Relaxed crystal structures

BaSr2MoSe6 (I4/mcm), relaxed in r2SCAN:
{"group": "I4/mcm", "cell": {"a": 6.45, "c": 28.353}, "sites": [["Ba", "4a", 0, 0, 0.25], ["Sr", "8g", 0, 0.5, 0.097], ["Mo", "4c", 0, 0, 0], ["Se", "8f", 0, 0, 0.1001], ["Se", "8g", 0, 0.5, 0.2081], ["Se", "8h", 0.1491, 0.6491, 0]]}

BaSr2MoSe6 (P2), relaxed in r2SCAN:
{"group": "P2", "cell": {"a": 6.422, "b": 6.123, "c": 29.836, "beta": 87.38}, "sites": [["Mo", "1a", 0, 0.002, 0], ["Mo", "1c", 0.5, 0, 0], ["Mo", "2e", 0.2491, 0.5005, 0.0002], ["Se", "2e", -0.0124, 0.3299, 0.0551], ["Se", "2e", 0.4885, 0.3291, 0.0547], ["Se", "2e", 0.2382, 0.83, 0.0551], ["Se", "2e", 0.7392, 0.829, 0.0545], ["Se", "2e", 0.792, -0.1796, 0.1619], ["Se", "2e", 0.315, 0.32, 0.1616], ["Se", "2e", 0.7554, -0.1803, 0.2422], ["Se", "2e", 0.2496, 0.3199, 0.2413], ["Ba", "2e", 0.2724, -0.1801, 0.2075], ["Ba", "2e", 0.7679, 0.3199, 0.2123], ["Sr", "2e", 0.7855, -0.1799, 0.3449], ["Sr", "2e", 0.2856, 0.3201, 0.3447], ["Se", "2e", 0.2819, -0.1799, 0.341], ["Se", "2e", 0.7822, 0.3201, 0.3399], ["Sr", "2e", 0.2613, -0.1799, 0.4465], ["Sr", "2e", 0.7613, 0.3201, 0.4464], ["Se", "2e", 0.761, -0.1799, 0.4481], ["Se", "2e", 0.261, 0.3201, 0.4482]]}

BaSr2MoSe6 (I41/acd), relaxed in r2SCAN:
{"group": "I4_1/acd", "origin": 2, "cell": {"a": 8.477, "c": 34.982}, "sites": [["Mo", "8a", 0, 0.25, 0.375], ["Ba", "8b", 0, 0.25, 0.125], ["Sr", "16e", 0.2487, 0, 0.25], ["Se", "16d", 0, 0.25, 0.2273], ["Se", "32g", 0.1545, 0.4047, 0.3357]]}

BaSr2MoSe6 (P1), relaxed in r2SCAN:
{"group": "P1", "cell": {"a": 8.87, "b": 8.893, "c": 30.896, "alpha": 89.41, "beta": 86.98, "gamma": 119.87}, "sites": [["Mo", "1a", 0, 0, 0], ["Mo", "1a", 0.1435, 0.4288, 0.0002], ["Mo", "1a", 0.2864, 0.8591, 0], ["Mo", "1a", 0.4311, 0.2869, 0.0001], ["Mo", "1a", 0.5742, 0.7152, 0.0001], ["Mo", "1a", 0.7143, 0.1413, 0.0001], ["Mo", "1a", 0.8577, 0.5727, 0.0001], ["Se", "1a", 0.3206, 0.6587, 0.0529], ["Se", "1a", 0.4627, 0.0867, 0.0535], ["Se", "1a", 0.6059, 0.5154, 0.0536], ["Se", "1a", 0.7487, 0.9435, 0.0536], ["Se", "1a", 0.8908, 0.3719, 0.0534], ["Se", "1a", 0.0336, 0.8012, 0.0532], ["Se", "1a", 0.1772, 0.2293, 0.0533], ["Se", "1a", 0.3496, 0.6777, 0.9471], ["Se", "1a", 0.4918, 0.105, 0.9466], ["Se", "1a", 0.6347, 0.5337, 0.9466], ["Se", "1a", 0.777, 0.9611, 0.9466], ["Se", "1a", 0.9175, 0.3896, 0.9474], ["Se", "1a", 0.0622, 0.819, 0.9466], ["Se", "1a", 0.2062, 0.2468, 0.947], ["Se", "1a", 0.4779, -0.11, 0.1814], ["Se", "1a", 0.2703, 0.4411, 0.1738], ["Se", "1a", 0.4344, 0.2966, 0.1818], ["Se", "1a", 0.9604, 0.2622, 0.187], ["Se", "1a", 0.2052, 0.765, 0.1505], ["Se", "1a", 0.9952, 0.8161, 0.1873], ["Ba", "1a", 0.1226, 0.1235, 0.2567], ["Ba", "1a", 0.6237, 0.1493, 0.2559], ["Ba", "1a", 0.1263, 0.6198, 0.251], ["Ba", "1a", 0.6117, 0.6359, 0.2445], ["Se", "1a", 0.279, 0.4542, 0.317], ["Se", "1a", 0.772, 0.4681, 0.3153], ["Se", "1a", 0.2745, 0.9483, 0.3182], ["Se", "1a", 0.7635, 0.951, 0.3153], ["Sr", "1a", 0.4252, 0.2789, 0.3766], ["Sr", "1a", 0.923, 0.28, 0.3755], ["Sr", "1a", 0.4234, 0.7752, 0.3765], ["Sr", "1a", 0.922, 0.7793, 0.3759], ["Se", "1a", 0.0738, 0.1028, 0.4334], ["Se", "1a", 0.5759, 0.1016, 0.4337], ["Se", "1a", 0.0731, 0.6008, 0.4336], ["Se", "1a", 0.5751, 0.6011, 0.4344], ["Sr", "1a", 0.2248, 0.4251, 0.4935], ["Sr", "1a", 0.7256, 0.4243, 0.4934], ["Sr", "1a", 0.2248, 0.9245, 0.4933], ["Sr", "1a", 0.7252, 0.9245, 0.4936], ["Se", "1a", 0.3764, 0.2481, 0.5508], ["Se", "1a", 0.8764, 0.2472, 0.5512], ["Se", "1a", 0.3761, 0.7488, 0.5515], ["Se", "1a", 0.8761, 0.7474, 0.551], ["Sr", "1a", 0.0285, 0.0696, 0.6109], ["Sr", "1a", 0.5287, 0.0756, 0.611], ["Sr", "1a", 0.0241, 0.568, 0.6108], ["Sr", "1a", 0.5261, 0.5697, 0.6106], ["Se", "1a", 0.1725, 0.384, 0.6689], ["Se", "1a", 0.6768, 0.4017, 0.6684], ["Se", "1a", 0.1786, 0.892, 0.6679], ["Se", "1a", 0.6844, 0.9001, 0.6689], ["Ba", "1a", 0.3267, 0.2008, 0.7404], ["Ba", "1a", 0.8176, 0.227, 0.7367], ["Sr", "1a", 0.3348, 0.7061, 0.7196], ["Sr", "1a", 0.8313, 0.722, 0.7303], ["Se", "1a", 0.782, 1.1439, 0.8382], ["Se", "1a", 0.0554, 0.6628, 0.7913], ["Se", "1a", 0.6344, 0.3984, 0.8029], ["Se", "1a", 0.3571, 0.8875, 0.8015], ["Se", "1a", -0.0121, 0.0778, 0.8044], ["Se", "1a", 0.5084, 0.5813, 0.7897], ["Ba", "1a", 0.168, 0.4606, 0.8522]]}

BaSr2MoSe6 (P1), relaxed in r2SCAN:
{"group": "P1", "cell": {"a": 6.425, "b": 6.114, "c": 29.705, "alpha": 87.14, "beta": 85.32, "gamma": 90}, "sites": [["Mo", "1a", 0, 0, 0], ["Mo", "1a", 0.4995, 0.0015, -0.0002], ["Mo", "1a", 0.2489, 0.5015, -0.0001], ["Mo", "1a", 0.7493, 0.4995, -0.0002], ["Se", "1a", -0.022, 0.3157, 0.0553], ["Se", "1a", 0.4784, 0.3164, 0.0551], ["Se", "1a", 0.2291, 0.8166, 0.0555], ["Se", "1a", 0.7287, 0.8153, 0.0548], ["Se", "1a", 0.0208, 0.3414, 0.9446], ["Se", "1a", 0.5192, 0.3444, 0.9443], ["Se", "1a", 0.2712, 0.844, 0.9444], ["Se", "1a", 0.7702, 0.8419, 0.9446], ["Se", "1a", 0.2163, 0.2751, 0.1671], ["Se", "1a", 0.7133, 0.7761, 0.1658], ["Se", "1a", 0.1827, 0.2553, 0.2491], ["Se", "1a", 0.684, 0.7554, 0.2481], ["Ba", "1a", 0.7001, 0.2651, 0.2092], ["Ba", "1a", 0.2, 0.7651, 0.2088], ["Se", "1a", 0.8751, 0.2366, 0.3287], ["Se", "1a", 0.3745, 0.7364, 0.3291], ["Se", "1a", 0.7737, 0.2169, 0.4096], ["Se", "1a", 0.2731, 0.7169, 0.4098], ["Ba", "1a", 0.3021, 0.2239, 0.381], ["Ba", "1a", 0.8025, 0.724, 0.3805], ["Sr", "1a", 0.8035, 0.192, 0.5128], ["Sr", "1a", 0.3036, 0.692, 0.5129], ["Se", "1a", 0.3001, 0.1931, 0.5083], ["Se", "1a", 0.8001, 0.6931, 0.5084], ["Sr", "1a", 0.2615, 0.167, 0.6158], ["Sr", "1a", 0.7615, 0.667, 0.6158], ["Se", "1a", 0.7611, 0.1668, 0.6168], ["Se", "1a", 0.2611, 0.6668, 0.6169], ["Sr", "1a", 0.7211, 0.141, 0.723], ["Sr", "1a", 0.221, 0.6411, 0.723], ["Se", "1a", 0.2214, 0.1413, 0.7222], ["Se", "1a", 0.7213, 0.6412, 0.7222], ["Sr", "1a", 0.1818, 0.1157, 0.8273], ["Sr", "1a", 0.6815, 0.6156, 0.8273], ["Se", "1a", 0.6815, 0.1154, 0.8282], ["Se", "1a", 0.1811, 0.6156, 0.8283]]}

BaSr2MoSe6 (P-1), relaxed in r2SCAN:
{"group": "P-1", "cell": {"a": 6.436, "b": 6.122, "c": 58.882, "alpha": 91.24, "beta": 90.29, "gamma": 90}, "sites": [["Mo", "2i", 0.0031, 0.8426, 0.0574], ["Mo", "2i", 0.5023, 0.8426, 0.0574], ["Mo", "2i", 0.2526, 0.3426, 0.0574], ["Mo", "2i", 0.7527, 0.342, 0.0573], ["Se", "2i", 0.0018, 0.1656, 0.0296], ["Se", "2i", 0.5009, 0.1655, 0.0296], ["Se", "2i", 0.2514, 0.6653, 0.0296], ["Se", "2i", 0.7514, 0.6659, 0.0296], ["Se", "2i", 0.0034, 0.1772, 0.0852], ["Se", "2i", 0.5044, 0.1771, 0.0851], ["Se", "2i", 0.254, 0.6774, 0.0853], ["Se", "2i", 0.7541, 0.6767, 0.0849], ["Se", "2i", 0.2687, 0.1751, 0.1413], ["Se", "2i", 0.767, 0.6756, 0.1406], ["Ba", "2i", 0.7706, 0.1796, 0.1623], ["Ba", "2i", 0.2703, 0.6795, 0.162], ["Se", "2i", 0.2697, 0.1838, 0.1825], ["Se", "2i", 0.7697, 0.6835, 0.1819], ["Se", "2i", 0.9942, 0.1923, 0.2223], ["Se", "2i", 0.4928, 0.6923, 0.2225], ["Ba", "2i", 0.4407, 0.1977, 0.2486], ["Ba", "2i", 0.9412, 0.6977, 0.2482], ["Se", "2i", 0.9234, 0.2007, 0.2629], ["Se", "2i", 0.4228, 0.7008, 0.2631], ["Sr", "2i", 0.9946, 0.2114, 0.3147], ["Sr", "2i", 0.4949, 0.7115, 0.3148], ["Se", "2i", 0.4892, 0.211, 0.3126], ["Se", "2i", 0.9894, 0.711, 0.3127], ["Sr", "2i", 0.4938, 0.2222, 0.3664], ["Sr", "2i", 0.9939, 0.7222, 0.3664], ["Se", "2i", 0.9938, 0.2223, 0.3671], ["Se", "2i", 0.4939, 0.7223, 0.3671], ["Sr", "2i", -0.0037, 0.2334, 0.4202], ["Sr", "2i", 0.4963, 0.7334, 0.4202], ["Se", "2i", 0.4963, 0.2333, 0.42], ["Se", "2i", -0.0037, 0.7333, 0.42], ["Sr", "2i", 0.4988, 0.2445, 0.4733], ["Sr", "2i", -0.0012, 0.7445, 0.4733], ["Se", "2i", -0.0012, 0.2445, 0.4734], ["Se", "2i", 0.4988, 0.7445, 0.4734]]}

BaMoSe4 (P4/nbm), relaxed in r2SCAN:
{"group": "P4/nbm", "origin": 2, "cell": {"a": 8.267, "c": 6.073}, "sites": [["Ba", "2a", 0.25, 0.25, 0], ["Mo", "2c", 0.75, 0.25, 0], ["Se", "8m", 0.9069, 0.0931, 0.233]]}

BaMoSe4 (I41/a), relaxed in r2SCAN:
{"group": "I4_1/a", "origin": 2, "cell": {"a": 6.742, "c": 17.15}, "sites": [["Mo", "4a", 0, 0.25, 0.125], ["Ba", "4b", 0, 0.25, 0.625], ["Se", "16f", 0.1106, -0.009, 0.2023]]}

BaSr2MoSe6 (P2), relaxed in r2SCAN:
{"group": "P2", "cell": {"a": 6.518, "b": 6.104, "c": 29.954, "beta": 87.78}, "sites": [["Mo", "1a", 0, 0.0047, 0], ["Mo", "1c", 0.5, 0.002, 0], ["Mo", "2e", 0.2487, 0.502, 0.0005], ["Se", "2e", 0.9883, 0.3329, 0.0547], ["Se", "2e", 0.492, 0.3318, 0.0542], ["Se", "2e", 0.2398, 0.8329, 0.0549], ["Se", "2e", 0.7412, 0.8315, 0.054], ["Se", "2e", 0.7257, 0.822, 0.1711], ["Se", "2e", 0.2989, 0.3223, 0.1554], ["Se", "2e", 0.5521, 0.8217, 0.2449], ["Se", "2e", 0.1311, 0.3219, 0.2286], ["Sr", "2e", 0.2112, 0.8225, 0.1791], ["Sr", "2e", 0.6648, 0.3218, 0.22], ["Ba", "2e", 0.7909, 0.8217, 0.3396], ["Ba", "2e", 0.2761, 0.3217, 0.336], ["Se", "2e", 0.2877, 0.8217, 0.3463], ["Se", "2e", 0.7733, 0.3217, 0.3283], ["Sr", "2e", 0.2618, 0.8217, 0.4482], ["Sr", "2e", 0.7581, 0.3217, 0.4472], ["Se", "2e", 0.7608, 0.8217, 0.4478], ["Se", "2e", 0.2578, 0.3217, 0.4482]]}

BaSr2MoSe6 (Pca21), relaxed in r2SCAN:
{"group": "Pca2_1", "cell": {"a": 6.41, "b": 59.715, "c": 6.123}, "sites": [["Ba", "4a", 0.0022, 0.25, -0.0031], ["Ba", "4a", 0.0007, 0.9578, 0.5], ["Sr", "4a", -0.0001, 0.3682, 0.9961], ["Sr", "4a", 0, 0.4737, 0.996], ["Sr", "4a", 0, 0.5787, 0.996], ["Sr", "4a", -0.0006, 0.6826, 0.9961], ["Mo", "4a", 0.1249, 0.1452, 0.8168], ["Mo", "4a", 0.1266, 0.8549, 0.8152], ["Se", "4a", 0.0001, 0.3689, 0.4961], ["Se", "4a", 0, 0.4211, 0.996], ["Se", "4a", 0, 0.4738, 0.496], ["Se", "4a", 0.0002, 0.6847, 0.4961], ["Se", "4a", 0.0019, 0.9772, 1.0001], ["Se", "4a", 0.0056, 0.7341, -0.0029], ["Se", "4a", 0.0063, 0.0632, 0.4998], ["Se", "4a", 0.0105, 0.2258, 0.4965], ["Se", "4a", 0.1236, 0.1724, 0.4876], ["Se", "4a", 0.1244, 0.8273, 0.4872], ["Se", "4a", 0.1242, 0.8824, 0.4871], ["Se", "4a", 0.1239, 0.1179, 0.4876]]}
